Relaxed crystal structures

Zn4Te3Se (P-43m), relaxed in HSE06+D3:
{"group": "P-43m", "cell": {"a": 5.935}, "sites": [["Zn", "4e", 0.2406, 0.2406, 0.2406], ["Te", "3c", 0, 0.5, 0.5], ["Se", "1a", 0, 0, 0]]}

Cd4Te3Se (Pmm2), relaxed in HSE06+D3:
{"group": "Pmm2", "cell": {"a": 4.49, "b": 8.987, "c": 6.331}, "sites": [["Cd", "1a", 0, 0, 0], ["Cd", "1b", 0, 0.5, 0.0353], ["Cd", "2h", 0.5, 0.2615, 0.5003], ["Te", "1c", 0.5, 0, 0.2604], ["Te", "2g", 0, 0.2581, 0.7596], ["Se", "1d", 0.5, 0.5, 0.2582]]}

AgCdGaTe3 (Cm), relaxed in HSE06+D3:
{"group": "Cm", "cell": {"a": 14.676, "b": 4.37, "c": 6.373, "beta": 115.8}, "sites": [["Ag", "2a", 0, 0, 0], ["Cd", "2a", 0.3274, 0, 0.3251], ["Ga", "2a", 0.6594, 0, 0.6423], ["Te", "2a", 0.1599, 0, 0.8849], ["Te", "2a", 0.5006, 0, 0.2557], ["Te", "2a", 0.8245, 0, 0.5908]]}

AgCdGaTe3 (I-42d), relaxed in HSE06+D3:
{"group": "I-42d", "cell": {"a": 6.327, "c": 36.684}, "sites": [["Cd", "4a", 0, 0, 0], ["Cd", "4b", 0, 0, 0.5], ["Ag", "8c", 0, 0, 0.1667], ["Ga", "8c", 0, 0, 0.336], ["Te", "8d", 0.2615, 0.25, 0.125], ["Te", "16e", 0.2613, 0.7649, 0.0448]]}

Y2SiTe (R-3m), relaxed in HSE06+D3:
{"group": "R-3m", "cell": {"a": 4.149, "c": 20.906}, "sites": [["Y", "6c", 0, 0, 0.2601], ["Si", "3a", 0, 0, 0], ["Te", "3b", 0, 0, 0.5]]}

CdGaSbTe (R3m), relaxed in HSE06+D3:
{"group": "R3m", "cell": {"a": 4.37, "c": 21.995}, "sites": [["Cd", "3a", 0, 0, 0], ["Ga", "3a", 0, 0, 0.4945], ["Sb", "3a", 0, 0, 0.1249], ["Te", "3a", 0, 0, 0.6142]]}

CdGaSbTe (Pmn21), relaxed in HSE06+D3:
{"group": "Pmn2_1", "cell": {"a": 4.354, "b": 8.875, "c": 6.275}, "sites": [["Cd", "2a", 0, 0.1424, 0], ["Ga", "2a", 0, 0.6098, -0.0075], ["Sb", "2a", 0, 0.384, 0.7264], ["Te", "2a", 0, 0.8667, 0.779]]}

GaSb (F-43m), relaxed in HSE06+D3:
{"group": "F-43m", "cell": {"a": 6.048}, "sites": [["Ga", "4a", 0, 0, 0], ["Sb", "4c", 0.25, 0.25, 0.25]]}

ZnAlSbTe (R3m), relaxed in HSE06+D3:
{"group": "R3m", "cell": {"a": 4.286, "c": 20.996}, "sites": [["Zn", "3a", 0, 0, 0], ["Al", "3a", 0, 0, 0.4972], ["Sb", "3a", 0, 0, 0.1234], ["Te", "3a", 0, 0, 0.6224]]}

ZnAlSbTe (Pmn21), relaxed in HSE06+D3:
{"group": "Pmn2_1", "cell": {"a": 4.292, "b": 8.575, "c": 6.051}, "sites": [["Zn", "2a", 0, 0.1339, 0], ["Al", "2a", 0, 0.6207, -0.0083], ["Sb", "2a", 0, 0.3727, 0.7393], ["Te", "2a", 0, 0.8782, 0.7544]]}
